Relaxed surfaces of CaGaTiN3 (Cc)

Miller indices refer to the conventional cell with roughly a = 10.4 Å, b = 5.9 Å, c = 5.2 Å, beta = 90.1°. A slab's termination, or an adsorbate's site, needn't be the most stable one. Unless it was free, the lattice is the bulk crystal's, which may come from another functional.

A (110) slab (4 Ca, 4 Ga, 12 N and 4 Ti atoms), relaxed in r2SCAN with the first 10 atoms held:
24
Lattice="5.2414 0 0 0.0082 5.9777 0 0 0 23.6628" pbc="T T F"
N 2.033 0.763 9.565
N 2.495 3.736 10.689
Ca 5.243 3.9 10.886
N 4.653 1.575 10.98
Ti 2.748 1.88 10.988
Ga 0.147 0.994 12.71
N 2.062 1.315 12.675
Ca 2.623 4.982 12.769
N 5.116 5.07 13.01
N 4.683 2.135 14.102
Ca 2.666 1.947 7.476
N 2.115 4.169 7.493
Ga 0.338 3.896 7.838
N 4.994 2.119 7.914
N 4.684 5.134 8.948
Ga 2.768 4.911 9.103
Ti 0.124 0.909 9.275
Ga 2.765 1.936 14.324
Ti 0.108 3.897 14.468
N 2.035 3.704 14.776
N 2.459 0.606 15.753
Ca 5.226 0.875 15.944
N 4.621 4.602 16.121
Ti 2.789 4.826 16.099

A (010) slab (8 Ca, 8 Ga, 24 N and 8 Ti atoms), relaxed in r2SCAN:
48
Lattice="5.2414 0 0 0.0163 10.3655 0 0 0 25.3029" pbc="T T F"
N 4.689 2.017 7.572
N 4.55 8.308 7.567
Ti 2.8 8.586 7.711
Ca 2.698 5.151 7.822
Ga 2.966 1.699 8.06
N 5.051 5.127 8.176
N 2.482 10.3 8.44
Ca 0.069 10.32 8.548
Ti 0.114 3.361 8.687
Ga 0.109 6.943 8.687
N 2.057 3.149 8.842
N 2.068 7.216 8.786
N 4.649 3.11 10.522
N 4.682 7.242 10.491
Ga 2.777 6.92 10.608
Ti 2.763 3.384 10.671
Ca 2.648 10.337 10.859
N 5.133 10.302 11.043
N 2.499 5.139 11.314
Ca 0.009 5.186 11.529
Ga 0.148 1.749 11.696
Ti 0.135 8.536 11.68
N 2.063 2.048 11.827
N 2.038 8.26 11.825
N 4.683 2.048 13.476
N 4.659 8.26 13.478
Ga 2.769 1.749 13.607
Ti 2.755 8.536 13.623
Ca 2.63 5.186 13.774
N 5.12 5.139 13.989
N 2.513 10.302 14.26
Ca 0.028 10.337 14.444
Ti 0.142 3.384 14.632
Ga 0.156 6.92 14.695
N 2.028 3.11 14.78
N 2.062 7.242 14.812
N 4.678 3.149 16.461
N 4.689 7.216 16.517
Ti 2.734 3.361 16.616
Ga 2.73 6.943 16.616
Ca 2.69 10.32 16.755
N 5.103 10.3 16.863
N 2.431 5.127 17.127
Ga 0.345 1.699 17.243
Ca 0.077 5.151 17.481
Ti 0.179 8.586 17.592
N 2.069 2.017 17.731
N 1.929 8.308 17.736

A (100) slab (4 Ca, 4 Ga, 12 N and 4 Ti atoms), relaxed in r2SCAN with the first 10 atoms held:
24
Lattice="5.2414 0 0 0 5.9571 0 0 0 23.631" pbc="T T F"
N 4.653 0.816 9.573
N 2.033 5.141 9.573
N 2.062 2.156 10.643
N 4.683 3.801 10.643
Ga 0.147 2.026 10.938
Ga 2.767 3.931 10.938
Ca 2.614 1.086 12.693
N 5.108 1.338 12.737
N 2.487 4.619 12.737
Ca 5.235 4.871 12.693
Ca 5.235 1.871 7.475
Ca 2.615 4.086 7.475
N 2.491 1.722 7.601
N 5.111 4.235 7.601
Ti 2.746 0.997 9.254
Ti 0.125 4.961 9.254
Ti 0.096 1.995 14.475
Ti 2.717 3.962 14.475
N 2.01 2.159 14.748
N 4.63 3.798 14.748
Ga 2.797 0.827 15.789
Ga 0.176 5.13 15.789
N 4.63 0.838 15.879
N 2.009 5.12 15.879

A (310) slab (8 Ca, 8 Ga, 24 N and 8 Ti atoms), relaxed in r2SCAN with the first 24 atoms held:
48
Lattice="5.2414 0 0 0.0082 10.3299 0 0 0 25.3883" pbc="T T F"
N 2.062 0.287 10.499
N 2.495 6.543 10.558
Ca 5.243 6.784 10.646
Ga 0.147 0.026 10.689
Ti 0.127 3.399 10.766
N 2.033 3.406 11.071
N 4.683 1.71 11.324
Ga 2.767 1.674 11.645
Ti 2.748 5.086 11.744
Ca 2.623 8.663 11.735
N 4.653 4.817 11.89
N 5.116 8.858 11.901
N 2.487 1.366 13.547
N 2.062 5.44 13.488
Ca 5.235 1.607 13.635
Ga 0.147 5.179 13.678
Ti 0.127 8.552 13.755
N 2.033 8.559 14.06
N 4.683 6.863 14.313
Ga 2.767 6.827 14.634
Ca 2.614 3.486 14.724
Ti 2.748 10.239 14.733
N 5.108 3.682 14.889
N 4.653 9.97 14.878
N 2.103 5.344 7.544
Ca 0.035 1.651 7.65
N 2.407 1.345 7.656
Ti 0.165 8.527 7.833
Ga 0.355 5.246 7.998
N 1.932 8.505 8.145
N 4.671 6.888 8.326
Ga 2.737 6.762 8.593
Ca 2.653 3.449 8.686
Ti 2.706 10.254 8.723
N 4.701 9.971 8.822
N 5.063 3.653 8.878
N 2.044 0.195 16.531
N 2.503 6.417 16.571
Ca 5.229 6.747 16.64
Ti 0.096 3.374 16.766
Ga 0.104 10.199 16.789
N 2.045 3.377 17.06
Ga 2.868 1.696 17.212
N 4.692 1.664 17.238
Ti 2.804 5.009 17.718
N 4.581 4.782 17.811
Ca 2.654 8.632 17.801
N 5.026 8.667 17.772
